Relaxed structures from a DFT study of the reaction O-H* + SiH2Cl2 → O-SiH2Cl* + HCl (first ligand exchange) on hydroxylated wurtzite ZnO(0001), with 5.6 bridging OH per nm²

They can include metastable forms and reference structures, such as a clean host or a free molecule. Learned potentials proposed many of the starting structures, and made any amorphous part.

A slab (Cl2H14O54SiZn48), relaxed in r2SCAN+rVV10 with the first 54 atoms held:
119
Lattice="11.174 0 0 -5.587 9.677 0 0 0 27.5" pbc="T T F"
H 0.863 1.576 6
H 6.45 1.576 6
H 0.863 4.802 6
H 6.45 4.801 6
H 0.863 8.027 6
H 6.45 8.027 6
O 0.86 1.577 6.964
O 6.447 1.577 6.964
O 3.672 3.197 6.997
O 9.259 3.197 6.997
O 0.86 4.803 6.964
O 6.447 4.803 6.964
O -1.915 6.423 6.997
O 3.672 6.423 6.997
O 0.86 8.028 6.964
O 6.447 8.029 6.964
O -1.915 9.648 6.997
O 3.672 9.649 6.997
Zn 4.475 1.585 7.592
Zn 10.062 1.585 7.592
Zn 1.898 3.19 7.625
Zn 7.486 3.19 7.625
Zn -1.112 4.81 7.592
Zn 4.475 4.81 7.592
Zn -3.689 6.416 7.625
Zn 1.899 6.416 7.625
Zn -1.112 8.036 7.592
Zn 4.475 8.036 7.592
Zn -3.689 9.642 7.625
Zn 1.898 9.642 7.625
O 4.606 1.587 9.586
O 10.193 1.587 9.586
O 1.751 3.179 9.559
O 7.339 3.179 9.559
O -0.981 4.812 9.586
O 4.606 4.812 9.586
O 1.752 6.405 9.559
O 7.339 6.405 9.559
O -0.981 8.038 9.586
O 4.606 8.038 9.586
O -3.836 9.63 9.559
O 1.751 9.63 9.559
Zn 3.638 3.2 10.166
Zn 9.225 3.2 10.166
Zn -1.949 6.425 10.166
Zn 3.638 6.425 10.166
Zn -1.949 9.651 10.166
Zn 3.638 9.651 10.166
Zn 0.864 1.565 10.272
Zn 6.451 1.565 10.272
Zn 0.864 4.791 10.272
Zn 6.451 4.79 10.272
Zn 0.864 8.016 10.272
Zn 6.451 8.016 10.272
O 3.589 3.186 12.122
O 9.178 3.21 12.137
O -2 6.411 12.149
O 3.572 6.415 12.123
O -1.994 9.618 12.138
O 3.6 9.649 12.115
O 0.9 1.559 12.223
O 6.475 1.602 12.219
O 0.879 4.791 12.24
O 6.457 4.795 12.226
O 0.885 8.042 12.236
O 6.462 8.036 12.225
Zn 4.559 1.569 12.671
Zn 10.156 1.588 12.666
Zn -1.026 4.805 12.733
Zn 4.544 4.806 12.692
Zn -1.023 8.019 12.722
Zn 4.547 8.025 12.683
Zn 1.791 3.168 12.933
Zn 1.775 6.416 12.945
Zn 7.338 6.414 12.923
Zn 1.799 9.675 12.906
Zn 7.374 3.202 12.97
Zn -3.798 9.63 12.971
O 4.54 1.549 14.59
O 10.147 1.583 14.581
O 4.485 4.805 14.614
O 4.489 8.011 14.603
O -1.018 4.82 14.693
O -0.997 7.961 14.676
O 7.43 0.068 14.899
O 1.817 3.136 14.94
O 7.315 6.417 14.92
O 7.401 3.228 14.971
O 1.738 6.433 14.95
O -3.765 9.606 14.975
Zn -1.964 6.395 15.246
Zn 3.727 3.158 15.307
Zn -1.852 9.616 15.343
Zn 3.739 9.657 15.305
Zn 9.308 3.165 15.357
Zn 3.668 6.415 15.356
Zn 0.763 4.707 15.506
Zn 0.806 8.171 15.454
Zn 0.682 1.527 15.591
Zn 6.264 1.618 15.581
Zn 6.224 4.809 15.584
Zn 6.223 8.011 15.575
O -0.282 9.655 16.649
O -0.326 3.041 16.697
O 5.279 3.181 16.685
O 5.26 6.398 16.7
O 5.28 9.592 16.685
H 0.531 5.482 17.128
O -1.492 6.489 17.338
H 5.155 3.139 17.637
H 5.101 6.403 17.648
H -0.347 9.532 17.605
H 5.134 9.589 17.635
H -0.402 3.091 17.653
H -2.106 7.076 17.801
Cl 1.794 7.555 17.953
Si -0.035 6.408 18.23
H 0.06 5.43 19.332
Cl -0.841 8.012 19.556

A slab (Cl2H14O54SiZn48), relaxed in r2SCAN+rVV10 with the first 54 atoms held:
119
Lattice="11.174 0 0 -5.587 9.677 0 0 0 27.5" pbc="T T F"
H 0.863 1.576 6
H 6.45 1.576 6
H 0.863 4.802 6
H 6.45 4.802 6
H 0.863 8.027 6
H 6.45 8.027 6
O 0.86 1.577 6.964
O 6.447 1.577 6.964
O 3.672 3.197 6.997
O 9.259 3.197 6.997
O 0.86 4.803 6.964
O 6.447 4.803 6.964
O -1.915 6.423 6.997
O 3.672 6.423 6.997
O 0.86 8.028 6.964
O 6.447 8.029 6.964
O -1.915 9.648 6.997
O 3.672 9.648 6.997
Zn 4.475 1.585 7.592
Zn 10.062 1.585 7.592
Zn 1.898 3.19 7.626
Zn 7.486 3.19 7.626
Zn -1.112 4.81 7.592
Zn 4.475 4.81 7.592
Zn -3.688 6.416 7.626
Zn 1.898 6.416 7.626
Zn -1.112 8.036 7.592
Zn 4.475 8.036 7.592
Zn -3.688 9.642 7.626
Zn 1.898 9.642 7.626
O 4.606 1.587 9.586
O 10.193 1.587 9.586
O 1.752 3.179 9.559
O 7.339 3.179 9.559
O -0.981 4.812 9.586
O 4.606 4.812 9.586
O 1.752 6.405 9.559
O 7.339 6.405 9.559
O -0.981 8.038 9.586
O 4.606 8.038 9.586
O -3.836 9.63 9.559
O 1.752 9.63 9.559
Zn 3.638 3.2 10.166
Zn 9.225 3.2 10.166
Zn -1.949 6.425 10.166
Zn 3.638 6.425 10.166
Zn -1.949 9.651 10.166
Zn 3.638 9.651 10.166
Zn 0.864 1.565 10.272
Zn 6.451 1.565 10.272
Zn 0.864 4.791 10.272
Zn 6.451 4.79 10.272
Zn 0.864 8.016 10.272
Zn 6.451 8.016 10.272
O 3.616 3.155 12.129
O 9.204 3.205 12.119
O -2.018 6.409 12.118
O 3.568 6.418 12.14
O -2.005 9.635 12.131
O 3.591 9.655 12.133
O 0.89 1.551 12.225
O 6.468 1.596 12.24
O 0.908 4.792 12.245
O 6.443 4.81 12.208
O 0.9 8.034 12.248
O 6.444 8.052 12.216
Zn 4.556 1.544 12.74
Zn 10.158 1.586 12.699
Zn -1.019 4.821 12.683
Zn 4.539 4.798 12.696
Zn -1.038 8.02 12.661
Zn 4.547 8.03 12.719
Zn 1.811 3.147 12.915
Zn 7.394 3.233 12.898
Zn 7.325 6.433 12.913
Zn 1.796 9.669 12.929
Zn 1.778 6.413 12.973
Zn -3.802 9.622 12.991
O 10.134 1.623 14.624
O 4.466 4.762 14.613
O -0.995 4.869 14.617
O -1.026 7.949 14.578
O 4.456 8.028 14.639
O 4.578 1.455 14.691
O 1.862 3.088 14.914
O 7.46 3.303 14.877
O 7.281 6.447 14.869
O 7.38 0.067 14.978
O -3.771 9.602 14.979
O 1.714 6.408 15.065
Zn -2 6.404 15.238
Zn 9.313 0.005 15.336
Zn 3.764 3.112 15.348
Zn -1.823 3.256 15.342
Zn 6.38 1.748 15.411
Zn 0.771 4.665 15.422
Zn 3.677 6.39 15.367
Zn 0.729 8.125 15.428
Zn -1.869 9.519 15.412
Zn 0.703 1.527 15.587
Zn 6.236 4.85 15.584
Zn 6.22 8.015 15.672
O 10.844 0.013 16.691
O 5.386 3.112 16.654
O -0.207 3.289 16.666
O 5.205 6.374 16.668
O -0.503 8.94 16.87
H 8.01 4.906 17.188
O -1.51 6.465 17.202
H -1.152 7.376 17.35
H 5.454 3.293 17.602
H -0.31 3.417 17.614
H 5.228 6.238 17.626
H -0.239 9.5 17.607
H 5.188 9.631 17.648
Si -2.826 5.932 18.234
Cl -3.657 7.908 18.253
Cl 6.473 5.102 19.3
H -2.028 5.63 19.434

A slab (ClH13O54SiZn48), relaxed in r2SCAN+rVV10 with the first 54 atoms held:
117
Lattice="11.174 0 0 -5.587 9.677 0 0 0 27.5" pbc="T T F"
H 0.863 1.576 6
H 6.45 1.576 6
H 0.863 4.802 6
H 6.45 4.801 6
H 0.863 8.027 6
H 6.45 8.027 6
O 0.86 1.577 6.964
O 6.447 1.577 6.964
O 3.672 3.197 6.997
O 9.259 3.197 6.997
O 0.86 4.803 6.964
O 6.447 4.803 6.964
O -1.915 6.423 6.997
O 3.672 6.423 6.997
O 0.86 8.028 6.964
O 6.447 8.029 6.964
O -1.915 9.648 6.997
O 3.672 9.649 6.997
Zn 4.475 1.585 7.592
Zn 10.062 1.585 7.592
Zn 1.898 3.19 7.625
Zn 7.486 3.19 7.625
Zn -1.112 4.81 7.592
Zn 4.475 4.81 7.592
Zn -3.689 6.416 7.625
Zn 1.899 6.416 7.625
Zn -1.112 8.036 7.592
Zn 4.475 8.036 7.592
Zn -3.689 9.642 7.625
Zn 1.898 9.642 7.625
O 4.606 1.587 9.586
O 10.193 1.587 9.586
O 1.751 3.179 9.559
O 7.339 3.179 9.559
O -0.981 4.812 9.586
O 4.606 4.812 9.586
O 1.752 6.405 9.559
O 7.339 6.405 9.559
O -0.981 8.038 9.586
O 4.606 8.038 9.586
O -3.836 9.63 9.559
O 1.751 9.63 9.559
Zn 3.638 3.2 10.166
Zn 9.225 3.2 10.166
Zn -1.949 6.425 10.166
Zn 3.638 6.425 10.166
Zn -1.949 9.651 10.166
Zn 3.638 9.651 10.166
Zn 0.864 1.565 10.272
Zn 6.451 1.565 10.272
Zn 0.864 4.791 10.272
Zn 6.451 4.79 10.272
Zn 0.864 8.016 10.272
Zn 6.451 8.016 10.272
O 3.591 3.189 12.127
O 9.169 3.191 12.124
O -2.006 6.415 12.127
O 3.572 6.414 12.134
O -2.004 9.641 12.128
O 3.59 9.646 12.125
O 0.889 1.571 12.228
O 6.474 1.583 12.227
O 0.89 4.803 12.236
O 6.467 4.799 12.226
O 0.892 8.028 12.237
O 6.466 8.033 12.227
Zn 4.56 1.576 12.684
Zn 10.146 1.584 12.683
Zn -1.032 4.799 12.673
Zn 4.556 4.806 12.69
Zn -1.03 8.029 12.669
Zn 4.551 8.027 12.682
Zn 1.79 3.18 12.943
Zn 7.353 6.415 12.942
Zn 1.789 9.655 12.941
Zn 7.37 3.195 12.963
Zn 1.776 6.415 12.972
Zn -3.806 9.637 12.961
O 4.544 1.555 14.611
O 10.129 1.587 14.607
O -1.045 4.794 14.602
O 4.526 4.803 14.617
O -1.045 8.006 14.6
O 4.511 8.019 14.607
O 1.819 3.175 14.945
O 7.364 6.425 14.935
O 1.812 9.675 14.946
O 7.394 3.205 14.961
O 1.759 6.423 15.02
O -3.783 9.632 14.967
Zn 3.731 3.175 15.313
Zn 9.303 3.191 15.34
Zn -1.9 6.401 15.257
Zn 3.702 6.408 15.333
Zn -1.868 9.621 15.316
Zn 3.726 9.649 15.308
Zn 0.691 4.764 15.523
Zn 0.694 8.079 15.513
Zn 0.688 1.569 15.568
Zn 6.277 1.596 15.568
Zn 6.269 4.812 15.596
Zn 6.251 8.02 15.572
O -0.262 3.19 16.685
O 5.293 3.167 16.694
O 5.272 6.412 16.696
O -0.286 9.576 16.685
O 5.281 9.635 16.69
O -0.474 6.359 16.817
H 5.187 3.15 17.649
H -0.393 3.172 17.637
H -0.415 9.48 17.633
H 5.149 9.618 17.642
H 5.205 6.397 17.654
Cl -2.846 5.027 18.185
Si -1.015 6.069 18.284
H -0.136 5.193 19.101
H -1.347 7.293 19.06

A slab (ClH13O54SiZn48), relaxed in r2SCAN+rVV10 with the first 54 atoms held:
117
Lattice="11.174 0 0 -5.587 9.677 0 0 0 27.5" pbc="T T F"
H 0.863 1.576 6
H 6.45 1.576 6
H 0.863 4.802 6
H 6.45 4.801 6
H 0.863 8.027 6
H 6.45 8.027 6
O 0.86 1.577 6.964
O 6.447 1.577 6.964
O 3.672 3.197 6.997
O 9.259 3.197 6.997
O 0.86 4.803 6.964
O 6.447 4.803 6.964
O -1.915 6.423 6.997
O 3.672 6.423 6.997
O 0.86 8.028 6.964
O 6.447 8.029 6.964
O -1.915 9.648 6.997
O 3.672 9.649 6.997
Zn 4.475 1.585 7.592
Zn 10.062 1.585 7.592
Zn 1.898 3.19 7.625
Zn 7.486 3.19 7.625
Zn -1.112 4.81 7.592
Zn 4.475 4.81 7.592
Zn -3.689 6.416 7.625
Zn 1.899 6.416 7.625
Zn -1.112 8.036 7.592
Zn 4.475 8.036 7.592
Zn -3.689 9.642 7.625
Zn 1.898 9.642 7.625
O 4.606 1.587 9.586
O 10.193 1.587 9.586
O 1.751 3.179 9.559
O 7.339 3.179 9.559
O -0.981 4.812 9.586
O 4.606 4.812 9.586
O 1.752 6.405 9.559
O 7.339 6.405 9.559
O -0.981 8.038 9.586
O 4.606 8.038 9.586
O -3.836 9.63 9.559
O 1.751 9.63 9.559
Zn 3.638 3.2 10.166
Zn 9.225 3.2 10.166
Zn -1.949 6.425 10.166
Zn 3.638 6.425 10.166
Zn -1.949 9.651 10.166
Zn 3.638 9.651 10.166
Zn 0.864 1.565 10.272
Zn 6.451 1.565 10.272
Zn 0.864 4.791 10.272
Zn 6.451 4.79 10.272
Zn 0.864 8.016 10.272
Zn 6.451 8.016 10.272
O 3.591 3.193 12.125
O 9.168 3.189 12.127
O -2.008 6.422 12.13
O 3.574 6.416 12.128
O -2.002 9.637 12.131
O 3.596 9.644 12.122
O 0.892 1.569 12.226
O 6.473 1.588 12.226
O 0.885 4.796 12.232
O 6.471 4.803 12.23
O 0.889 8.03 12.236
O 6.468 8.028 12.23
Zn 4.557 1.578 12.679
Zn 10.151 1.581 12.68
Zn -1.036 4.805 12.672
Zn 4.556 4.809 12.687
Zn -1.028 8.028 12.688
Zn 4.552 8.024 12.688
Zn 1.788 3.179 12.943
Zn 1.795 9.658 12.927
Zn 7.369 3.196 12.962
Zn 1.776 6.408 12.959
Zn 7.36 6.417 12.957
Zn -3.806 9.635 12.963
O 4.539 1.56 14.604
O 10.138 1.581 14.604
O -1.059 4.801 14.599
O 4.515 4.811 14.611
O -1.031 8.004 14.625
O 4.514 8.015 14.612
O 7.415 0.011 14.927
O 1.815 3.172 14.943
O 7.387 3.206 14.967
O 1.76 6.414 14.982
O 7.378 6.419 14.962
O -3.781 9.628 14.97
Zn 3.725 3.18 15.308
Zn 9.304 3.183 15.311
Zn -1.884 6.403 15.296
Zn 3.691 6.413 15.347
Zn -1.867 9.625 15.318
Zn 3.734 9.647 15.319
Zn 0.681 4.763 15.521
Zn 0.741 8.095 15.484
Zn 0.691 1.569 15.576
Zn 6.271 1.588 15.567
Zn 6.25 4.809 15.579
Zn 6.249 8.019 15.585
O -0.271 3.184 16.678
O 5.28 3.18 16.692
O 5.279 6.405 16.701
O -0.275 9.607 16.672
O 5.285 9.63 16.697
O -0.451 6.28 16.829
H -0.373 3.246 17.631
H 5.144 3.192 17.642
H 5.124 6.415 17.65
H -0.345 9.592 17.631
H 5.137 9.615 17.646
Cl 1.978 7.417 18.244
Si 0.036 6.583 18.308
H -0.77 7.593 19.04
H 0.209 5.373 19.154

A slab (ClH13O54SiZn48), relaxed in r2SCAN+rVV10 with the first 54 atoms held:
117
Lattice="11.174 0 0 -5.587 9.677 0 0 0 27.5" pbc="T T F"
H 0.863 1.576 6
H 6.45 1.576 6
H 0.863 4.802 6
H 6.45 4.801 6
H 0.863 8.027 6
H 6.45 8.027 6
O 0.86 1.577 6.964
O 6.447 1.577 6.964
O 3.672 3.197 6.997
O 9.259 3.197 6.997
O 0.86 4.803 6.964
O 6.447 4.803 6.964
O -1.915 6.423 6.997
O 3.672 6.423 6.997
O 0.86 8.028 6.964
O 6.447 8.029 6.964
O -1.915 9.648 6.997
O 3.672 9.649 6.997
Zn 4.475 1.585 7.592
Zn 10.062 1.585 7.592
Zn 1.898 3.19 7.625
Zn 7.486 3.19 7.625
Zn -1.112 4.81 7.592
Zn 4.475 4.81 7.592
Zn -3.689 6.416 7.625
Zn 1.899 6.416 7.625
Zn -1.112 8.036 7.592
Zn 4.475 8.036 7.592
Zn -3.689 9.642 7.625
Zn 1.898 9.642 7.625
O 4.606 1.587 9.586
O 10.193 1.587 9.586
O 1.751 3.179 9.559
O 7.339 3.179 9.559
O -0.981 4.812 9.586
O 4.606 4.812 9.586
O 1.752 6.405 9.559
O 7.339 6.405 9.559
O -0.981 8.038 9.586
O 4.606 8.038 9.586
O -3.836 9.63 9.559
O 1.751 9.63 9.559
Zn 3.638 3.2 10.166
Zn 9.225 3.2 10.166
Zn -1.949 6.425 10.166
Zn 3.638 6.425 10.166
Zn -1.949 9.651 10.166
Zn 3.638 9.651 10.166
Zn 0.864 1.565 10.272
Zn 6.451 1.565 10.272
Zn 0.864 4.791 10.272
Zn 6.451 4.79 10.272
Zn 0.864 8.016 10.272
Zn 6.451 8.016 10.272
O 3.594 3.19 12.126
O 9.169 3.192 12.125
O -2.007 6.415 12.126
O 3.569 6.415 12.135
O -2.004 9.641 12.128
O 3.591 9.647 12.125
O 0.888 1.57 12.227
O 6.475 1.583 12.227
O 0.891 4.804 12.237
O 6.466 4.799 12.226
O 0.892 8.027 12.237
O 6.465 8.032 12.227
Zn 4.561 1.575 12.683
Zn 10.146 1.585 12.684
Zn -1.032 4.801 12.674
Zn 4.555 4.807 12.691
Zn -1.031 8.028 12.67
Zn 4.551 8.027 12.682
Zn 1.791 3.179 12.938
Zn 7.354 6.414 12.943
Zn 1.79 9.654 12.94
Zn 7.37 3.195 12.963
Zn 1.774 6.415 12.975
Zn -3.807 9.635 12.961
O 4.546 1.556 14.611
O 10.129 1.59 14.609
O -1.044 4.8 14.603
O 4.524 4.807 14.618
O -1.044 8.008 14.599
O 4.507 8.019 14.607
O 1.823 3.171 14.937
O 7.363 6.425 14.934
O 1.814 9.674 14.943
O 7.394 3.206 14.96
O 1.752 6.422 15.031
O -3.783 9.63 14.967
Zn 3.733 3.176 15.312
Zn 9.303 3.196 15.339
Zn -1.904 6.405 15.266
Zn 3.699 6.411 15.334
Zn -1.866 9.623 15.312
Zn 3.726 9.652 15.311
Zn 0.694 4.755 15.515
Zn 0.691 8.082 15.516
Zn 0.69 1.568 15.566
Zn 6.28 1.597 15.568
Zn 6.269 4.814 15.598
Zn 6.249 8.02 15.571
O -0.248 3.197 16.68
O 5.293 3.172 16.693
O 5.273 6.417 16.696
O -0.278 9.582 16.683
O 5.28 9.638 16.691
O -0.525 6.373 16.837
H -0.375 3.185 17.633
H 5.186 3.159 17.648
H -0.404 9.488 17.631
H 5.149 9.615 17.643
H 5.209 6.401 17.655
Cl 8.3 4.947 18.16
Si -1.072 6.039 18.291
H -0.179 5.165 19.096
H -1.445 7.235 19.091

A slab (ClH13O54SiZn48), relaxed in r2SCAN+rVV10 with the first 54 atoms held:
117
Lattice="11.174 0 0 -5.587 9.677 0 0 0 27.5" pbc="T T F"
H 0.863 1.576 6
H 6.45 1.576 6
H 0.863 4.802 6
H 6.45 4.802 6
H 0.863 8.027 6
H 6.45 8.027 6
O 0.86 1.577 6.964
O 6.447 1.577 6.964
O 3.672 3.197 6.997
O 9.259 3.197 6.997
O 0.86 4.803 6.964
O 6.447 4.803 6.964
O -1.915 6.423 6.997
O 3.672 6.423 6.997
O 0.86 8.028 6.964
O 6.447 8.029 6.964
O -1.915 9.648 6.997
O 3.672 9.648 6.997
Zn 4.475 1.585 7.592
Zn 10.062 1.585 7.592
Zn 1.898 3.19 7.626
Zn 7.486 3.19 7.626
Zn -1.112 4.81 7.592
Zn 4.475 4.81 7.592
Zn -3.688 6.416 7.626
Zn 1.898 6.416 7.626
Zn -1.112 8.036 7.592
Zn 4.475 8.036 7.592
Zn -3.688 9.642 7.626
Zn 1.898 9.642 7.626
O 4.606 1.587 9.586
O 10.193 1.587 9.586
O 1.752 3.179 9.559
O 7.339 3.179 9.559
O -0.981 4.812 9.586
O 4.606 4.812 9.586
O 1.752 6.405 9.559
O 7.339 6.405 9.559
O -0.981 8.038 9.586
O 4.606 8.038 9.586
O -3.836 9.63 9.559
O 1.752 9.63 9.559
Zn 3.638 3.2 10.166
Zn 9.225 3.2 10.166
Zn -1.949 6.425 10.166
Zn 3.638 6.425 10.166
Zn -1.949 9.651 10.166
Zn 3.638 9.651 10.166
Zn 0.864 1.565 10.272
Zn 6.451 1.565 10.272
Zn 0.864 4.791 10.272
Zn 6.451 4.79 10.272
Zn 0.864 8.016 10.272
Zn 6.451 8.016 10.272
O 3.61 3.183 12.121
O 9.183 3.212 12.132
O -2.015 6.41 12.121
O 3.563 6.417 12.142
O -1.999 9.63 12.127
O 3.608 9.658 12.125
O 0.887 1.552 12.223
O 6.479 1.593 12.218
O 6.458 4.795 12.219
O 0.895 8.03 12.243
O 6.458 8.031 12.224
O 0.882 4.801 12.251
Zn 4.568 1.562 12.682
Zn 10.15 1.602 12.698
Zn -1.043 4.822 12.727
Zn 4.555 4.809 12.701
Zn -1.037 8.013 12.679
Zn 4.551 8.029 12.692
Zn 1.802 3.159 12.892
Zn 7.348 6.411 12.937
Zn 1.802 9.67 12.91
Zn 7.376 3.204 12.96
Zn 1.771 6.415 12.974
Zn -3.799 9.623 12.965
O 4.564 1.516 14.606
O 10.141 1.64 14.627
O 4.495 4.802 14.626
O -1.03 7.958 14.602
O 4.481 8.028 14.619
O -1.04 4.873 14.668
O 7.428 0.039 14.908
O 1.85 3.114 14.883
O 7.404 3.219 14.944
O 7.3 6.417 14.906
O -3.765 9.606 14.966
O 1.72 6.415 15.076
Zn 9.331 0.01 15.307
Zn 3.747 3.14 15.297
Zn -1.845 9.58 15.329
Zn -1.862 3.244 15.375
Zn 0.753 4.678 15.415
Zn -1.985 6.441 15.376
Zn 3.69 6.412 15.356
Zn 0.729 8.146 15.424
Zn 0.712 1.547 15.566
Zn 6.298 1.616 15.557
Zn 6.254 4.807 15.607
Zn 6.238 8.012 15.572
O 5.277 3.138 16.671
O -0.162 3.26 16.67
O 5.253 6.418 16.711
O -0.234 9.53 16.662
O 5.299 9.66 16.683
O -1.426 6.635 17.23
H 5.192 3.118 17.628
H -0.262 3.348 17.623
H -0.409 9.253 17.567
H 5.174 9.673 17.636
H 5.175 6.397 17.668
Cl 7.999 4.258 18.064
Si -1.792 5.805 18.516
H -0.655 5.054 19.12
H -2.483 6.569 19.587

A slab (ClH13O54SiZn48), relaxed in r2SCAN+rVV10 with the first 54 atoms held:
117
Lattice="11.174 0 0 -5.587 9.677 0 0 0 27.5" pbc="T T F"
H 0.863 1.576 6
H 6.45 1.576 6
H 0.863 4.802 6
H 6.45 4.801 6
H 0.863 8.027 6
H 6.45 8.027 6
O 0.86 1.577 6.964
O 6.447 1.577 6.964
O 3.672 3.197 6.997
O 9.259 3.197 6.997
O 0.86 4.803 6.964
O 6.447 4.803 6.964
O -1.915 6.423 6.997
O 3.672 6.423 6.997
O 0.86 8.028 6.964
O 6.447 8.029 6.964
O -1.915 9.648 6.997
O 3.672 9.649 6.997
Zn 4.475 1.585 7.592
Zn 10.062 1.585 7.592
Zn 1.898 3.19 7.625
Zn 7.486 3.19 7.625
Zn -1.112 4.81 7.592
Zn 4.475 4.81 7.592
Zn -3.689 6.416 7.625
Zn 1.899 6.416 7.625
Zn -1.112 8.036 7.592
Zn 4.475 8.036 7.592
Zn -3.689 9.642 7.625
Zn 1.898 9.642 7.625
O 4.606 1.587 9.586
O 10.193 1.587 9.586
O 1.751 3.179 9.559
O 7.339 3.179 9.559
O -0.981 4.812 9.586
O 4.606 4.812 9.586
O 1.752 6.405 9.559
O 7.339 6.405 9.559
O -0.981 8.038 9.586
O 4.606 8.038 9.586
O -3.836 9.63 9.559
O 1.751 9.63 9.559
Zn 3.638 3.2 10.166
Zn 9.225 3.2 10.166
Zn -1.949 6.425 10.166
Zn 3.638 6.425 10.166
Zn -1.949 9.651 10.166
Zn 3.638 9.651 10.166
Zn 0.864 1.565 10.272
Zn 6.451 1.565 10.272
Zn 0.864 4.791 10.272
Zn 6.451 4.79 10.272
Zn 0.864 8.016 10.272
Zn 6.451 8.016 10.272
O 3.591 3.193 12.11
O 9.174 3.214 12.143
O 3.593 6.425 12.122
O -1.999 9.639 12.123
O 3.574 9.663 12.13
O 0.875 1.546 12.225
O 6.49 1.58 12.224
O 0.882 4.777 12.236
O 6.467 4.77 12.217
O -1.993 6.44 12.16
O 0.898 8.026 12.247
O 6.448 8.041 12.219
Zn 4.57 1.58 12.666
Zn 10.138 1.589 12.7
Zn -1.025 4.808 12.699
Zn 4.553 4.803 12.682
Zn -1.009 8.07 12.716
Zn 4.536 8.052 12.697
Zn 1.799 3.143 12.913
Zn 1.796 6.392 12.93
Zn 7.309 6.409 12.878
Zn 7.368 3.18 12.999
Zn -3.792 9.626 12.968
Zn 1.783 9.661 12.977
O 4.542 1.593 14.563
O 10.117 1.631 14.628
O 4.525 4.817 14.596
O 4.481 8.072 14.62
O -1.015 4.897 14.671
O -0.999 8.068 14.682
O 1.83 3.087 14.908
O 1.807 6.318 14.94
O 7.314 6.416 14.874
O 7.406 3.206 14.997
Zn -1.981 6.496 15.017
O -3.766 9.594 14.954
O 1.782 9.667 14.995
Zn 3.739 3.187 15.308
Zn 3.74 6.426 15.337
Zn 3.72 0.028 15.428
Zn 9.289 0.017 15.366
Zn -1.861 3.246 15.361
Zn 0.788 4.68 15.449
Zn 0.811 8.012 15.476
Zn 0.695 1.532 15.56
Zn 6.25 4.806 15.6
Zn 6.237 8.041 15.572
Zn 6.204 1.593 15.662
O 10.891 0.034 16.688
O -0.25 3.316 16.68
O 5.259 3.273 16.683
O 5.347 6.448 16.665
O 4.994 0.408 16.885
O 0.242 7.32 17.228
H -0.319 9.291 17.364
H 10.769 0.039 17.641
H 5.121 3.087 17.616
H -0.317 3.389 17.636
H 5.138 6.498 17.602
H 1.848 5.356 17.743
Si 1.267 6.653 18.229
Cl 2.965 7.879 18.438
H 0.756 6.456 19.605
